Relaxed surfaces of Tl3TaSe4 (I-43m)

Miller indices refer to the conventional cell with roughly a = 7.8 Å. A slab's termination, or an adsorbate's site, needn't be the most stable one. Unless it was free, the lattice is the bulk crystal's, which may come from another functional.

A (110) slab (12 Se, 3 Ta and 9 Tl atoms), relaxed in r2SCAN+rVV10 with the first 11 atoms held:
24
Lattice="6.8181 0 0 -2.2727 6.4282 0 0 0 30.7768" pbc="T T F"
Se 1.473 2.083 12.193
Tl 4.545 1.607 13.017
Tl 0 4.821 13.017
Se 3.745 5.297 13.841
Ta 0 0 15.8
Se 2.4 0 15.8
Se -0.8 2.263 15.8
Tl 2.273 3.214 15.8
Se 3.745 5.297 17.76
Tl 4.545 1.607 18.584
Tl 0 4.821 18.584
Tl 4.241 0.932 7.826
Tl -0.535 4.309 7.826
Se 1.213 1.715 8.226
Se 4.532 2.98 10.002
Se 1.299 5.266 10.002
Ta 2.109 2.983 10.078
Tl 4.41 6.236 10.74
Se 1.546 2.186 19.244
Se 4.845 3.4 21.056
Ta 2.44 3.451 21.136
Se 1.591 5.701 21.056
Tl 0.242 0.342 21.466
Se 1.721 2.434 23.125
